Relaxed structures from a DFT study of the reaction SiH3CH3(g) → SiH2CH3* + H* (dissociative adsorption) at the two atoms of one dimer (bare Si and bare Si) on clean Si(001)-2×1, with one Sn atom just under the site

They can include metastable forms and reference structures, such as a clean host or a free molecule. Learned potentials proposed many of the starting structures, and made any amorphous part.

A slab (CH38Si112Sn), relaxed in r2SCAN+rVV10 with the first 64 atoms held:
152
Lattice="15.3748 0 0 0 15.3748 0 0 0 27.5" pbc="T T F"
H 1.922 0.789 6
H 5.766 0.789 6
H 9.609 0.789 6
H 13.453 0.789 6
H 1.922 3.055 6
H 5.766 3.055 6
H 9.609 3.055 6
H 13.453 3.055 6
H 1.922 4.633 6
H 5.766 4.633 6
H 9.609 4.633 6
H 13.453 4.633 6
H 1.922 6.899 6
H 5.766 6.899 6
H 9.609 6.899 6
H 13.453 6.899 6
H 1.922 8.476 6
H 5.766 8.476 6
H 9.609 8.476 6
H 13.453 8.476 6
H 1.922 10.742 6
H 5.766 10.742 6
H 9.609 10.742 6
H 13.453 10.742 6
H 1.922 12.32 6
H 5.766 12.32 6
H 9.609 12.32 6
H 13.453 12.32 6
H 1.922 14.586 6
H 5.766 14.586 6
H 9.609 14.586 6
H 13.453 14.586 6
Si 1.922 1.922 6.968
Si 5.766 1.922 6.968
Si 9.609 1.922 6.968
Si 13.453 1.922 6.968
Si 1.922 5.766 6.968
Si 5.766 5.766 6.968
Si 9.609 5.766 6.968
Si 13.453 5.766 6.968
Si 1.922 9.609 6.968
Si 5.766 9.609 6.968
Si 9.609 9.609 6.968
Si 13.453 9.609 6.968
Si 1.922 13.453 6.968
Si 5.766 13.453 6.968
Si 9.609 13.453 6.968
Si 13.453 13.453 6.968
Si 0 1.922 8.327
Si 3.844 1.922 8.327
Si 7.687 1.922 8.327
Si 11.531 1.922 8.327
Si 0 5.766 8.327
Si 3.844 5.766 8.327
Si 7.687 5.766 8.327
Si 11.531 5.766 8.327
Si 0 9.609 8.327
Si 3.844 9.609 8.327
Si 7.687 9.609 8.327
Si 11.531 9.609 8.327
Si 0 13.453 8.327
Si 3.844 13.453 8.327
Si 7.687 13.453 8.327
Si 11.531 13.453 8.327
Si 3.916 -0.001 9.683
Si 7.679 0 9.687
Si 11.595 0 9.684
Si 15.363 0 9.685
Si 3.851 3.837 9.677
Si 7.627 3.847 9.688
Si 11.544 3.844 9.684
Si 15.303 3.842 9.679
Si 3.898 7.691 9.677
Si 7.671 7.687 9.689
Si 11.586 7.687 9.688
Si 15.346 7.688 9.685
Si 3.867 11.528 9.688
Si 7.629 11.53 9.684
Si 11.553 11.534 9.681
Si 15.318 11.532 9.679
Si 1.882 3.836 10.933
Si 1.941 7.69 10.935
Si 1.896 11.528 10.941
Si 9.588 11.545 10.939
Si 1.96 15.372 10.939
Si 9.644 0.02 10.952
Si 9.584 3.872 10.951
Si 9.635 7.7 10.957
Si 5.722 3.825 11.127
Si 13.421 3.846 11.143
Si 5.783 7.698 11.129
Si 5.745 11.519 11.149
Si 13.433 11.535 11.132
Si 5.804 15.37 11.144
Si 13.487 15.373 11.139
Si 13.472 7.682 11.15
Si 1.868 5.762 12.248
Si 1.934 1.919 12.269
Si 9.628 1.948 12.269
Si 9.643 5.79 12.283
Si 1.929 9.606 12.27
Si 9.627 9.631 12.27
Si 1.931 13.45 12.266
Si 9.617 13.465 12.273
Si 13.46 1.92 12.544
Si 5.633 5.764 12.486
Si 13.465 9.619 12.537
Si 13.461 13.451 12.547
Si 5.793 1.914 12.557
Si 13.432 5.758 12.569
Si 5.785 9.597 12.569
Si 5.776 13.443 12.551
Si 3.76 1.801 13.802
Si 11.432 1.827 13.786
Si 0.113 2.025 13.797
Si 7.833 1.97 13.81
Si 0.084 5.658 13.802
Si 3.664 5.881 13.768
Si 11.407 5.854 13.818
Si 3.745 9.492 13.809
Si 11.455 9.518 13.8
Si 0.108 9.72 13.8
Si 7.832 9.715 13.811
Si 0.114 13.343 13.8
Si 7.796 13.301 13.814
Si 3.746 13.55 13.802
Si 11.438 13.557 13.806
Sn 7.681 5.553 14.034
Si 2.867 3.828 14.513
Si 0.98 7.688 14.532
Si 2.86 11.522 14.539
Si 10.546 11.534 14.543
Si 8.702 15.31 14.495
Si 0.998 15.372 14.534
Si 8.762 7.758 14.664
Si 10.637 3.816 14.751
Si 10.914 0.003 15.245
Si 0.655 3.842 15.242
Si 3.202 7.677 15.263
Si 11.007 7.71 15.276
Si 0.635 11.53 15.262
Si 8.324 11.517 15.283
Si 3.222 15.366 15.259
Si 8.372 3.55 15.536
H 13.357 4.964 16.335
H 11.246 3.796 16.395
H 13.57 1.878 16.486
Si 12.58 4.026 17.169
C 13.333 2.358 17.437
H 12.653 1.711 17.991
H 14.263 2.466 18
H 12.083 4.676 18.403

A slab (CH38Si112Sn), relaxed in r2SCAN+rVV10 with the first 64 atoms held:
152
Lattice="15.3748 0 0 0 15.3748 0 0 0 27.5" pbc="T T F"
H 1.922 0.789 6
H 5.766 0.789 6
H 9.609 0.789 6
H 13.453 0.789 6
H 1.922 3.055 6
H 5.766 3.055 6
H 9.609 3.055 6
H 13.453 3.055 6
H 1.922 4.633 6
H 5.766 4.633 6
H 9.609 4.633 6
H 13.453 4.633 6
H 1.922 6.899 6
H 5.766 6.899 6
H 9.609 6.899 6
H 13.453 6.899 6
H 1.922 8.476 6
H 5.766 8.476 6
H 9.609 8.476 6
H 13.453 8.476 6
H 1.922 10.742 6
H 5.766 10.742 6
H 9.609 10.742 6
H 13.453 10.742 6
H 1.922 12.32 6
H 5.766 12.32 6
H 9.609 12.32 6
H 13.453 12.32 6
H 1.922 14.586 6
H 5.766 14.586 6
H 9.609 14.586 6
H 13.453 14.586 6
Si 1.922 1.922 6.968
Si 5.766 1.922 6.968
Si 9.609 1.922 6.968
Si 13.453 1.922 6.968
Si 1.922 5.766 6.968
Si 5.766 5.766 6.968
Si 9.609 5.766 6.968
Si 13.453 5.766 6.968
Si 1.922 9.609 6.968
Si 5.766 9.609 6.968
Si 9.609 9.609 6.968
Si 13.453 9.609 6.968
Si 1.922 13.453 6.968
Si 5.766 13.453 6.968
Si 9.609 13.453 6.968
Si 13.453 13.453 6.968
Si 0 1.922 8.327
Si 3.844 1.922 8.327
Si 7.687 1.922 8.327
Si 11.531 1.922 8.327
Si 0 5.766 8.327
Si 3.844 5.766 8.327
Si 7.687 5.766 8.327
Si 11.531 5.766 8.327
Si 0 9.609 8.327
Si 3.844 9.609 8.327
Si 7.687 9.609 8.327
Si 11.531 9.609 8.327
Si 0 13.453 8.327
Si 3.844 13.453 8.327
Si 7.687 13.453 8.327
Si 11.531 13.453 8.327
Si 3.916 0.001 9.685
Si 7.675 0.001 9.687
Si 11.596 0 9.682
Si 15.365 -0.001 9.682
Si 3.852 3.838 9.681
Si 7.63 3.848 9.692
Si 11.546 3.841 9.682
Si 15.303 3.843 9.68
Si 3.898 7.692 9.677
Si 7.672 7.684 9.692
Si 11.59 7.69 9.681
Si 15.347 7.688 9.682
Si 3.867 11.529 9.689
Si 7.629 11.529 9.686
Si 11.55 11.533 9.682
Si 15.316 11.532 9.679
Si 9.643 0.01 10.946
Si 1.881 3.836 10.937
Si 1.94 7.688 10.932
Si 9.643 7.694 10.95
Si 1.895 11.529 10.94
Si 9.587 11.532 10.945
Si 1.96 15.373 10.94
Si 9.592 3.86 10.954
Si 5.724 3.829 11.135
Si 13.419 3.847 11.141
Si 5.779 7.699 11.134
Si 13.473 7.684 11.144
Si 13.43 11.535 11.131
Si 13.489 15.372 11.133
Si 5.802 0.004 11.151
Si 5.745 11.523 11.152
Si 1.926 1.918 12.272
Si 9.621 1.934 12.273
Si 1.862 5.764 12.25
Si 9.654 5.778 12.273
Si 1.919 9.605 12.265
Si 9.623 9.617 12.274
Si 1.927 13.451 12.267
Si 9.616 13.459 12.268
Si 13.461 1.917 12.534
Si 5.62 5.767 12.498
Si 13.453 9.619 12.533
Si 13.46 13.453 12.542
Si 5.783 1.924 12.574
Si 13.424 5.763 12.56
Si 5.781 9.601 12.573
Si 5.771 13.45 12.553
Si 3.742 1.811 13.814
Si 11.447 1.818 13.792
Si 0.103 2.023 13.8
Si 7.828 1.986 13.827
Si 0.07 5.652 13.798
Si 3.65 5.871 13.782
Si 11.421 5.889 13.84
Si 3.733 9.489 13.801
Si 11.447 9.503 13.805
Si 0.098 9.72 13.794
Si 7.837 9.729 13.804
Si 0.11 13.344 13.799
Si 7.797 13.328 13.807
Si 3.742 13.555 13.805
Si 11.437 13.562 13.798
Sn 7.716 5.629 13.987
Si 2.82 3.828 14.534
Si 0.956 7.684 14.528
Si 2.852 11.525 14.53
Si 10.559 11.532 14.523
Si 8.707 15.329 14.513
Si 0.991 15.373 14.539
Si 10.571 3.827 14.567
Si 8.705 7.826 14.861
Si 10.924 0.001 15.256
Si 0.6 3.839 15.26
Si 3.177 7.678 15.259
Si 11.045 7.729 15.345
Si 0.631 11.528 15.257
Si 8.34 11.538 15.257
Si 3.215 15.368 15.266
Si 8.42 3.617 15.474
H 5.608 9.699 16.35
H 8.144 8.094 16.529
H 6.202 6.705 16.903
Si 6.888 7.9 17.433
C 5.89 9.456 17.376
H 6.446 10.296 17.79
H 4.97 9.312 17.948
H 7.516 7.625 18.746

A slab (CH38Si112Sn), relaxed in r2SCAN+rVV10 with the first 64 atoms held:
152
Lattice="15.3748 0 0 0 15.3748 0 0 0 27.5" pbc="T T F"
H 1.922 0.789 6
H 5.766 0.789 6
H 9.609 0.789 6
H 13.453 0.789 6
H 1.922 3.055 6
H 5.766 3.055 6
H 9.609 3.055 6
H 13.453 3.055 6
H 1.922 4.633 6
H 5.766 4.633 6
H 9.609 4.633 6
H 13.453 4.633 6
H 1.922 6.899 6
H 5.766 6.899 6
H 9.609 6.899 6
H 13.453 6.899 6
H 1.922 8.476 6
H 5.766 8.476 6
H 9.609 8.476 6
H 13.453 8.476 6
H 1.922 10.742 6
H 5.766 10.742 6
H 9.609 10.742 6
H 13.453 10.742 6
H 1.922 12.32 6
H 5.766 12.32 6
H 9.609 12.32 6
H 13.453 12.32 6
H 1.922 14.586 6
H 5.766 14.586 6
H 9.609 14.586 6
H 13.453 14.586 6
Si 1.922 1.922 6.968
Si 5.766 1.922 6.968
Si 9.609 1.922 6.968
Si 13.453 1.922 6.968
Si 1.922 5.766 6.968
Si 5.766 5.766 6.968
Si 9.609 5.766 6.968
Si 13.453 5.766 6.968
Si 1.922 9.609 6.968
Si 5.766 9.609 6.968
Si 9.609 9.609 6.968
Si 13.453 9.609 6.968
Si 1.922 13.453 6.968
Si 5.766 13.453 6.968
Si 9.609 13.453 6.968
Si 13.453 13.453 6.968
Si 0 1.922 8.327
Si 3.844 1.922 8.327
Si 7.687 1.922 8.327
Si 11.531 1.922 8.327
Si 0 5.766 8.327
Si 3.844 5.766 8.327
Si 7.687 5.766 8.327
Si 11.531 5.766 8.327
Si 0 9.609 8.327
Si 3.844 9.609 8.327
Si 7.687 9.609 8.327
Si 11.531 9.609 8.327
Si 0 13.453 8.327
Si 3.844 13.453 8.327
Si 7.687 13.453 8.327
Si 11.531 13.453 8.327
Si 3.914 0.001 9.684
Si 7.674 0.001 9.687
Si 11.595 -0.001 9.682
Si 15.363 -0.001 9.683
Si 3.851 3.838 9.68
Si 7.631 3.849 9.692
Si 11.549 3.842 9.682
Si 15.304 3.843 9.681
Si 3.897 7.691 9.676
Si 7.672 7.684 9.692
Si 11.592 7.689 9.682
Si 15.347 7.688 9.684
Si 3.866 11.529 9.688
Si 7.629 11.53 9.685
Si 11.552 11.534 9.682
Si 15.316 11.532 9.679
Si 9.643 0.008 10.945
Si 1.882 3.838 10.938
Si 1.941 7.69 10.934
Si 9.645 7.692 10.949
Si 1.895 11.528 10.941
Si 9.588 11.536 10.941
Si 1.958 15.373 10.94
Si 9.593 3.861 10.952
Si 5.8 0.002 11.149
Si 5.723 3.829 11.133
Si 13.421 3.849 11.145
Si 5.778 7.698 11.132
Si 13.474 7.685 11.147
Si 5.743 11.523 11.148
Si 13.431 11.535 11.133
Si 13.487 15.371 11.134
Si 1.925 1.919 12.27
Si 9.622 1.934 12.268
Si 1.864 5.766 12.254
Si 9.657 5.777 12.277
Si 1.924 9.606 12.269
Si 9.626 9.619 12.266
Si 1.926 13.45 12.266
Si 9.612 13.458 12.272
Si 13.461 1.916 12.535
Si 5.617 5.766 12.497
Si 13.456 9.619 12.538
Si 13.457 13.452 12.546
Si 5.778 1.923 12.568
Si 13.428 5.766 12.568
Si 5.777 9.6 12.567
Si 5.769 13.449 12.551
Si 3.741 1.813 13.811
Si 11.446 1.816 13.79
Si 0.104 2.023 13.801
Si 7.826 1.971 13.813
Si 0.076 5.659 13.805
Si 3.652 5.88 13.787
Si 11.422 5.891 13.847
Si 3.739 9.494 13.808
Si 11.444 9.508 13.804
Si 0.103 9.718 13.799
Si 7.836 9.726 13.784
Si 0.11 13.345 13.799
Si 7.79 13.315 13.812
Si 3.741 13.556 13.803
Si 11.432 13.557 13.803
Sn 7.713 5.621 13.984
Si 2.824 3.833 14.534
Si 0.975 7.687 14.54
Si 2.853 11.527 14.534
Si 10.541 11.53 14.53
Si 8.702 15.317 14.511
Si 0.994 15.373 14.536
Si 10.569 3.826 14.564
Si 8.7 7.827 14.85
Si 10.917 0 15.255
Si 0.604 3.84 15.26
Si 3.2 7.686 15.276
Si 11.036 7.736 15.342
Si 0.63 11.531 15.261
Si 8.316 11.519 15.263
Si 3.218 15.37 15.265
Si 8.415 3.597 15.46
H 7.984 8.246 16.4
H 6.257 6.649 16.968
H 9.069 5.593 17.575
Si 7.388 7.39 17.564
C 8.735 6.352 18.284
H 6.909 8.475 18.451
H 9.588 6.967 18.569
H 8.362 5.838 19.173
